Relaxed structures: bilayer NiSe

The layers stand free in vacuum.

One layer alone (2 Ni and 2 Se atoms), relaxed in r2SCAN+rVV10:
4
Lattice="3.6798 0 0 -1.8399 3.1868 0 0 0 25.92" pbc="T T F"
Se 1.84 1.062 14.379
Ni 0 0 15.265
Ni 1.84 1.062 16.711
Se 0 0 17.597
